Relaxed point defects in Mn3FeSi4 (R3)

Each is one defect in a periodic cell, named by the atoms that it adds and removes. Nearby atoms may have rearranged, and its site needn't be the most stable one. Unless it was free, the lattice is the bulk crystal's, which may come from another functional.

One Mn vacancy (Fe9Mn26Si36, net moment 62.3 μB), relaxed in r2SCAN:
71
Lattice="3.2105 -5.5607 7.794 -6.421 0 7.794 -3.2105 -5.5607 -7.794" pbc="T T T"
Si -3.211 -5.562 -6.005
Fe -3.23 -5.557 -3.749
Mn -1.605 -7.533 -2.596
Mn -5.702 -5.977 -2.607
Mn -2.319 -3.182 -2.592
Si -1.65 -5.354 -1.818
Si -4.191 -4.311 -1.814
Si -3.792 -7.045 -1.692
Mn -4.806 -5.643 0.03
Mn -2.511 -4.138 0.023
Si -1.695 -8.926 0.69
Si -4.041 -7.893 0.695
Si -7.016 -5.209 0.748
Si -0.636 -5.26 0.756
Si -4.825 -3.47 0.753
Si -1.001 -2.444 0.768
Fe -6.406 -7.433 1.427
Fe 0.006 -7.432 1.417
Fe -3.208 -1.852 1.431
Si -3.19 -5.711 1.695
Mn -2.313 -10.598 2.585
Mn -4.801 -9.364 2.568
Mn -2.503 -7.874 2.597
Mn -5.513 -5.046 2.61
Mn 0.884 -5.022 2.595
Mn -1.615 -3.868 2.596
Mn -8.01 -3.821 2.6
Mn -5.735 -2.268 2.603
Mn 0.695 -2.279 2.621
Si -0.597 -8.907 3.339
Si -7.43 -6.151 3.349
Si -0.994 -6.192 3.305
Si -3.816 -3.344 3.343
Si -4.808 -7.198 3.366
Si -1.612 -1.651 3.363
Fe -3.208 -5.553 3.992
Si -3.22 -9.271 4.359
Si -6.43 -3.715 4.374
Si -0.02 -3.713 4.366
Mn -5.533 -8.741 5.201
Mn -1.604 -7.522 5.2
Mn -5.745 -5.99 5.21
Mn 0.695 -5.99 5.203
Mn -2.339 -3.168 5.21
Mn -4.802 -1.963 5.201
Si -4.83 -10.894 5.945
Si -1.612 -5.318 5.949
Si -4.216 -4.301 5.946
Si -3.819 -7.05 5.954
Si 2.197 -4.282 5.959
Si -7.024 -1.49 5.954
Fe -3.21 -9.27 6.61
Fe -6.438 -3.712 6.62
Fe 0.001 -3.684 6.613
Si -6.449 -7.426 6.974
Si -0.005 -7.419 6.981
Si -3.195 -1.818 6.972
Mn -5.739 -9.695 7.8
Mn -2.328 -6.868 7.802
Mn -4.825 -5.679 7.799
Mn 1.624 -5.652 7.813
Mn -2.499 -4.076 7.8
Mn -5.524 -1.326 7.803
Si -4.208 -8.01 8.545
Si -0.597 -5.192 8.528
Si -4.844 -3.484 8.553
Si -3.219 -5.541 9.561
Si -4.851 -7.189 11.131
Si -0.997 -6.145 11.138
Si -3.814 -3.352 11.142
Fe -3.222 -5.567 11.813

One Fe vacancy (Fe8Mn27Si36, net moment 63.3 μB), relaxed in r2SCAN:
71
Lattice="3.2105 -5.5607 7.794 -6.421 0 7.794 -3.2105 -5.5607 -7.794" pbc="T T T"
Si -3.21 -5.561 -5.821
Mn -1.587 -7.522 -2.595
Mn -5.721 -5.986 -2.595
Mn -2.323 -3.174 -2.595
Si -3.805 -7.073 -1.856
Si -1.603 -5.319 -1.856
Si -4.223 -4.29 -1.856
Mn -2.308 -6.879 -0.009
Mn -4.804 -5.683 -0.009
Mn -2.52 -4.12 -0.009
Si -4.193 -8.007 0.744
Si -0.6 -5.189 0.744
Si -4.838 -3.487 0.744
Si -1.635 -9.049 0.762
Si -7.019 -5.181 0.762
Si -0.978 -2.452 0.762
Fe -6.407 -7.4 1.413
Fe -0.019 -7.41 1.413
Fe -3.205 -1.873 1.413
Si -3.21 -5.561 1.76
Mn -2.331 -10.613 2.606
Mn -4.788 -9.389 2.59
Mn -2.5 -7.828 2.613
Mn -5.529 -5.043 2.613
Mn 0.893 -5.013 2.59
Mn -8.025 -3.797 2.606
Mn -1.602 -3.811 2.613
Mn -5.737 -2.281 2.59
Mn 0.725 -2.273 2.606
Si -0.597 -9.033 3.326
Si -4.839 -7.198 3.346
Si -0.978 -6.152 3.346
Si -7.524 -6.088 3.326
Si -3.814 -3.332 3.346
Si -1.51 -1.562 3.326
Fe -3.21 -5.561 4.016
Si -3.193 -9.288 4.368
Si -6.447 -3.712 4.368
Si 0.009 -3.682 4.368
Mn -5.539 -8.732 5.195
Mn -1.605 -7.532 5.186
Mn -5.72 -5.966 5.186
Mn 0.7 -5.991 5.195
Mn -2.306 -3.185 5.186
Mn -4.793 -1.959 5.195
Si -4.833 -10.891 5.945
Si 2.216 -4.301 5.945
Si -7.015 -1.491 5.945
Si -3.818 -7.054 5.951
Si -1.614 -5.34 5.951
Si -4.2 -4.288 5.951
Fe -3.222 -9.262 6.623
Fe -6.41 -3.7 6.623
Fe 0.001 -3.72 6.623
Si -6.409 -7.414 6.96
Si -0.006 -7.404 6.96
Si -3.216 -1.864 6.96
Mn -5.741 -9.705 7.818
Mn -2.324 -6.888 7.799
Mn -4.803 -5.665 7.799
Mn 1.644 -5.681 7.818
Mn -2.504 -4.13 7.799
Mn -5.534 -1.297 7.818
Si -4.218 -8.007 8.549
Si -0.588 -5.21 8.549
Si -4.825 -3.465 8.549
Si -3.21 -5.561 9.565
Si -4.848 -7.181 11.136
Si -0.988 -6.168 11.136
Si -3.796 -3.333 11.136
Fe -3.21 -5.561 11.811

One Si vacancy (Fe9Mn27Si35, net moment 68.9 μB), relaxed in r2SCAN:
71
Lattice="3.2105 -5.5607 7.794 -6.421 0 7.794 -3.2105 -5.5607 -7.794" pbc="T T T"
Si -3.238 -5.503 -6.003
Fe -3.214 -5.586 -3.742
Mn -1.597 -7.507 -2.575
Mn -5.723 -5.98 -2.588
Mn -2.324 -3.148 -2.609
Si -4.214 -4.286 -1.881
Si -3.821 -7.058 -1.83
Si -1.614 -5.311 -1.836
Mn -2.317 -6.869 0.012
Mn -4.804 -5.659 0.004
Mn -2.52 -4.101 0.004
Si -1.561 -9.032 0.813
Si -4.201 -8 0.759
Si -7.017 -5.186 0.755
Si -0.604 -5.161 0.754
Si -4.845 -3.467 0.751
Si -1.006 -2.418 0.76
Fe -6.421 -7.402 1.433
Fe -0.019 -7.348 1.427
Fe -3.226 -1.839 1.428
Si -3.207 -5.526 1.772
Mn -2.3 -10.559 2.598
Mn -4.812 -9.367 2.62
Mn -2.5 -7.804 2.615
Mn -5.521 -5.027 2.605
Mn 0.894 -4.995 2.607
Mn -8.062 -3.823 2.593
Mn -1.586 -3.815 2.613
Mn -5.733 -2.267 2.616
Mn 0.684 -2.246 2.61
Si -4.836 -7.174 3.367
Si -0.954 -6.182 3.369
Si -7.412 -6.13 3.369
Si -3.813 -3.337 3.354
Si -1.644 -1.622 3.358
Fe -3.206 -5.551 4.024
Si -3.173 -9.273 4.376
Si -6.439 -3.709 4.367
Si -0.004 -3.699 4.393
Mn -5.512 -8.725 5.2
Mn -1.619 -7.543 5.207
Mn -5.723 -5.969 5.212
Mn 0.701 -5.966 5.216
Mn -2.326 -3.171 5.211
Mn -4.814 -1.963 5.205
Si -4.826 -10.886 5.955
Si -3.819 -7.031 5.964
Si -1.612 -5.322 5.952
Si -4.206 -4.289 5.95
Si 2.218 -4.272 5.967
Si -7.022 -1.465 5.962
Fe -3.226 -9.253 6.632
Fe -6.421 -3.68 6.621
Fe 0.003 -3.699 6.644
Si -6.423 -7.408 6.974
Si -0.009 -7.396 6.973
Si -3.218 -1.84 6.977
Mn -5.714 -9.67 7.807
Mn -2.325 -6.864 7.806
Mn -4.813 -5.652 7.807
Mn 1.603 -5.659 7.806
Mn -2.519 -4.113 7.807
Mn -5.537 -1.294 7.817
Si -4.835 -3.455 8.548
Si -4.211 -7.981 8.554
Si -0.61 -5.185 8.56
Si -3.221 -5.554 9.58
Si -4.888 -7.178 11.137
Si -1.003 -6.133 11.152
Si -3.817 -3.327 11.155
Fe -3.226 -5.547 11.826
